Relaxed structures: P-43m Cu3NbSe4(110) on P42/mnm SnO2(100)

1 cell of Cu3NbSe4(110) on 3 of SnO2(100), with [001] along [01-1]; the film is strained by +3.5% and −1.3% in the plane and −0.5% along its normal. The learned potential PET-MAD placed the film on the substrate, for up to three pairs of terminations. DFT then relaxed up to 6 Å on each side of the interface, with the rest of the substrate held and the rest of the film rigid, and the same atoms of each slab alone.

The interface (18 Cu, 6 Nb, 48 O, 24 Se and 24 Sn atoms), relaxed in r2SCAN+rVV10:
120
Lattice="3.2048 4.7519 0 -6.4097 4.7519 0 0 0 57.6" pbc="T T F"
O -0.001 1.725 6.846
O -3.206 6.477 6.846
O -0.001 6.477 6.846
Sn -1.603 2.321 7.88
Sn -4.808 7.073 7.88
Sn -1.603 7.073 7.88
O -3.205 3.425 8.739
O 0 3.425 8.739
O -3.205 8.177 8.739
O -4.809 5.725 9.397
O -1.604 5.725 9.397
O 1.601 5.725 9.397
Sn -0.001 0.005 10.282
Sn -3.206 4.757 10.282
Sn -0.001 4.757 10.282
O -4.809 3.822 11.19
O -1.604 3.822 11.19
O 1.601 3.822 11.19
O 0 1.451 11.741
O -3.205 6.203 11.741
O 0 6.203 11.741
Sn -1.602 2.376 12.654
Sn 1.602 2.376 12.654
Sn -1.602 7.128 12.654
O -3.205 3.299 13.577
O 0 3.3 13.577
O -3.205 8.052 13.577
O -4.807 5.676 14.106
O -1.602 5.676 14.106
O 1.602 5.676 14.106
Sn 0 0 15.03
Sn -3.205 4.752 15.03
Sn 0 4.752 15.03
O -4.807 3.828 15.953
O -1.602 3.828 15.953
O 1.602 3.828 15.953
O 0 1.452 16.482
O -3.205 6.204 16.482
O 0 6.204 16.482
Sn -1.602 2.376 17.406
Sn 1.602 2.376 17.406
Sn -1.602 7.128 17.406
O -3.205 3.299 18.329
O 0 3.3 18.329
O -3.205 8.052 18.329
O -4.807 5.676 18.858
O -1.602 5.676 18.858
O 1.602 5.676 18.858
Sn 0 0 19.782
Sn -3.205 4.752 19.782
Sn 0 4.752 19.782
O -4.811 3.812 20.677
O -1.6 3.83 20.705
O 1.604 3.827 20.693
O 0.017 6.191 21.247
O -0.002 1.447 21.257
O -3.221 6.185 21.255
Sn -1.6 7.111 22.124
Sn -1.594 2.389 22.18
Sn 1.59 2.41 22.161
O -3.227 3.357 23
O -3.183 8.094 23.028
O 0 3.374 23.072
O -4.819 5.774 23.656
O -1.587 5.832 23.718
O 1.596 5.806 23.729
Sn -3.187 4.739 24.446
Sn -3.23 9.458 24.512
Sn 0.007 4.694 24.678
O -1.694 3.947 25.492
O 1.669 3.896 25.504
O -4.794 4.209 25.604
Se -0.132 6.195 27.05
Cu -4.011 3.668 27.264
Nb -2.24 2.586 28.931
Se 0.166 2.664 28.946
Se -3.111 4.917 29.01
Cu -0.663 4.952 29.061
Cu -0.595 1.433 30.895
Se -3.064 8.571 30.925
Cu -3.829 3.734 30.979
Se 0.173 6.188 30.967
Se 0.173 2.55 32.907
Nb -5.445 4.989 32.91
Se -2.997 5.007 32.91
Cu -3.807 7.346 32.913
Cu -0.623 1.411 34.909
Cu -3.828 3.783 34.865
Se 0.145 6.197 34.875
Se -3.058 8.574 34.903
Nb -2.24 2.613 36.866
Se 0.208 2.631 36.867
Se -3.032 4.926 36.864
Cu -0.602 4.97 36.87
Cu -0.624 1.407 38.822
Se -3.06 8.572 38.831
Cu -3.828 3.787 38.866
Se 0.147 6.198 38.859
Se 0.173 2.55 40.82
Nb -5.445 4.989 40.823
Se -2.997 5.007 40.823
Cu -3.807 7.346 40.826
Cu -0.623 1.411 42.822
Cu -3.828 3.783 42.778
Se 0.145 6.197 42.788
Se -3.058 8.574 42.816
Nb -2.24 2.613 44.779
Se 0.208 2.631 44.78
Se -3.032 4.926 44.777
Cu -0.602 4.97 44.782
Cu -0.628 1.367 46.713
Cu -3.802 3.816 46.785
Se 0.14 6.2 46.767
Se -3.03 8.571 46.758
Se 0.1 2.566 48.69
Se -3.02 5.06 48.713
Cu -3.857 7.363 48.711
Nb -5.423 4.968 48.767
Cu -0.851 1.184 50.308
Se -3.213 8.576 50.725

The strained slab of P-43m Cu3NbSe4(110) alone (18 Cu, 6 Nb and 24 Se atoms), relaxed in r2SCAN+rVV10:
48
Lattice="3.2048 4.7519 0 -6.4097 4.7519 0 0 0 38.4" pbc="T T F"
Se -0.022 6.299 7.325
Cu -4.035 3.675 7.72
Nb -2.239 2.678 9.29
Se 0.169 2.772 9.314
Cu -0.669 5.076 9.335
Se -3.119 5.034 9.367
Cu -0.61 1.523 11.249
Cu -3.836 3.819 11.329
Se 0.159 6.27 11.302
Se -3.073 8.656 11.279
Se 0.164 2.633 13.262
Nb -5.454 5.072 13.264
Se -3.006 5.09 13.265
Cu -3.816 7.43 13.268
Cu -3.837 3.866 15.22
Se 0.136 6.28 15.23
Cu -0.632 1.494 15.264
Se -3.067 8.657 15.258
Nb -2.249 2.696 17.221
Se 0.199 2.714 17.222
Se -3.041 5.009 17.219
Cu -0.611 5.054 17.224
Cu -0.633 1.49 19.176
Cu -3.837 3.87 19.221
Se 0.138 6.281 19.214
Se -3.069 8.656 19.186
Se 0.164 2.633 21.175
Nb -5.454 5.072 21.177
Se -3.006 5.09 21.178
Cu -3.816 7.43 21.181
Cu -3.837 3.866 23.133
Se 0.136 6.28 23.143
Cu -0.632 1.494 23.177
Se -3.067 8.657 23.17
Nb -2.249 2.696 25.134
Se 0.199 2.714 25.134
Se -3.041 5.009 25.132
Cu -0.611 5.054 25.137
Cu -0.637 1.45 27.068
Cu -3.811 3.899 27.14
Se 0.131 6.284 27.121
Se -3.039 8.654 27.113
Se 0.091 2.649 29.045
Nb -5.432 5.051 29.121
Se -3.029 5.143 29.068
Cu -3.866 7.446 29.066
Cu -0.86 1.267 30.663
Se -3.222 8.659 31.08
